Relaxed structures: Ta4InSe4S4

Films of Ta4InSe4S4 with (001) faces were cut to different thicknesses. Each has the bulk's composition, and bare surfaces. Indices refer to the conventional cell of the ordered crystal (F-43m). The in-plane lattice was held at the bulk's, and all atoms relaxed.

Ta4InSe4S4 (F-43m), relaxed in PBEsol:
{"group": "F-43m", "cell": {"a": 10.379}, "sites": [["In", "4a", 0, 0, 0], ["S", "16e", 0.1281, 0.1281, 0.6281], ["Se", "16e", 0.1407, 0.1407, 0.1407], ["Ta", "16e", 0.101, 0.101, 0.399]]}

The (001) surface of Ta4InSe4S4 (F-43m), 5.2 Å film, relaxed in r2SCAN:
13
Lattice="7.4056 0 0 0 7.4056 0 0 0 15.9208" pbc="T T F"
Se 3.703 1.574 6.436
Se 3.703 5.831 6.436
S 0 1.81 6.531
S 0 5.596 6.531
Ta 1.58 0 7.044
Ta 5.825 0 7.044
In 3.703 3.703 7.96
Ta 0 1.58 8.877
Ta 0 5.825 8.877
S 1.81 0 9.39
S 5.596 0 9.39
Se 1.574 3.703 9.485
Se 5.831 3.703 9.485

The (001) surface of Ta4InSe4S4 (F-43m), 5.2 Å film, relaxed in PBEsol:
13
Lattice="7.3389 0 0 0 7.3389 0 0 0 15.9208" pbc="T T F"
Se 3.669 1.552 6.424
Se 3.669 5.787 6.424
S 0 1.819 6.554
S 0 5.519 6.554
Ta 1.566 0 7.033
Ta 5.773 0 7.033
In 3.669 3.669 7.96
Ta 0 1.566 8.888
Ta 0 5.773 8.888
S 1.819 0 9.367
S 5.519 0 9.367
Se 1.552 3.669 9.497
Se 5.787 3.669 9.497

The (001) surface of Ta4InSe4S4 (F-43m), 10.4 Å film, relaxed in r2SCAN:
26
Lattice="7.4056 0 0 0 7.4056 0 0 0 21.1103" pbc="T T F"
Se 3.703 1.561 6.332
Se 3.703 5.845 6.332
S 0 1.744 6.654
S 0 5.662 6.654
Ta 1.629 0 7.125
Ta 5.777 0 7.125
In 3.703 3.703 7.778
Ta 0 1.44 9.09
Ta 0 5.965 9.09
Se 1.643 3.703 9.341
Se 5.763 3.703 9.341
S 1.931 0 9.431
S 5.474 0 9.431
S 3.703 1.772 11.679
S 3.703 5.634 11.679
Se 0 2.06 11.769
Se 0 5.345 11.769
Ta 2.263 3.703 12.02
Ta 5.143 3.703 12.02
In 0 0 13.333
Ta 3.703 2.074 13.986
Ta 3.703 5.332 13.986
S 1.959 3.703 14.456
S 5.447 3.703 14.456
Se 2.142 0 14.778
Se 5.264 0 14.778

The (001) surface of Ta4InSe4S4 (F-43m), 10.4 Å film, relaxed in PBEsol:
26
Lattice="7.3389 0 0 0 7.3389 0 0 0 21.1103" pbc="T T F"
Se 3.669 1.531 6.341
Se 3.669 5.808 6.341
S 0 1.751 6.701
S 0 5.588 6.701
Ta 1.613 0 7.153
Ta 5.726 0 7.153
In 3.669 3.669 7.78
Ta 0 1.439 9.118
Ta 0 5.9 9.118
Se 1.615 3.669 9.355
Se 5.724 3.669 9.355
S 1.929 0 9.458
S 5.41 0 9.458
S 3.669 1.741 11.652
S 3.669 5.598 11.652
Se 0 2.055 11.755
Se 0 5.284 11.755
Ta 2.23 3.669 11.992
Ta 5.109 3.669 11.992
In 0 0 13.331
Ta 3.669 2.056 13.957
Ta 3.669 5.283 13.957
S 1.918 3.669 14.409
S 5.421 3.669 14.409
Se 2.139 0 14.77
Se 5.2 0 14.77

The (001) surface of Ta4InSe4S4 (F-43m), 15.6 Å film, relaxed in r2SCAN:
39
Lattice="7.4056 0 0 0 7.4056 0 0 0 26.2997" pbc="T T F"
Se 3.703 1.57 6.314
Se 3.703 5.835 6.314
S 0 1.724 6.611
S 0 5.681 6.611
Ta 1.643 0 7.11
Ta 5.762 0 7.11
In 3.703 3.703 7.771
Ta 0 1.426 9.045
Ta 0 5.979 9.045
Se 1.654 3.703 9.35
Se 5.752 3.703 9.35
S 1.945 0 9.421
S 5.46 0 9.421
Se 0 2.088 11.714
Se 0 5.317 11.714
S 3.703 1.824 11.834
S 3.703 5.581 11.834
Ta 2.217 3.703 12.076
Ta 5.189 3.703 12.076
In 0 0 13.15
Ta 3.703 2.217 14.223
Ta 3.703 5.189 14.223
S 1.824 3.703 14.466
S 5.581 3.703 14.466
Se 2.088 0 14.586
Se 5.317 0 14.586
Se 3.703 1.654 16.95
S 0 1.945 16.879
S 0 5.46 16.879
Se 3.703 5.752 16.95
Ta 1.426 0 17.255
Ta 5.979 0 17.255
In 3.703 3.703 18.529
Ta 0 1.643 19.189
Ta 0 5.762 19.189
S 1.724 0 19.689
S 5.681 0 19.689
Se 1.57 3.703 19.986
Se 5.835 3.703 19.986

The (001) surface of Ta4InSe4S4 (F-43m), 15.6 Å film, relaxed in PBEsol:
39
Lattice="7.3389 0 0 0 7.3389 0 0 0 26.2997" pbc="T T F"
Se 3.669 1.539 6.345
Se 3.669 5.8 6.345
S 0 1.736 6.681
S 0 5.603 6.681
Ta 1.625 0 7.158
Ta 5.714 0 7.158
In 3.669 3.669 7.799
Ta 0 1.433 9.097
Ta 0 5.906 9.097
Se 1.627 3.669 9.388
Se 5.712 3.669 9.388
S 1.936 0 9.465
S 5.403 0 9.465
Se 0 2.086 11.72
Se 0 5.253 11.72
S 3.669 1.79 11.83
S 3.669 5.549 11.83
Ta 2.194 3.669 12.086
Ta 5.145 3.669 12.086
In 0 0 13.15
Ta 3.669 2.194 14.213
Ta 3.669 5.145 14.213
S 1.79 3.669 14.47
S 5.549 3.669 14.47
Se 2.086 0 14.58
Se 5.253 0 14.58
S 0 1.936 16.835
S 0 5.403 16.835
Se 3.669 1.627 16.911
Se 3.669 5.712 16.911
Ta 1.433 0 17.203
Ta 5.906 0 17.203
In 3.669 3.669 18.501
Ta 0 1.625 19.142
Ta 0 5.714 19.142
S 1.736 0 19.618
S 5.603 0 19.618
Se 1.539 3.669 19.955
Se 5.8 3.669 19.955
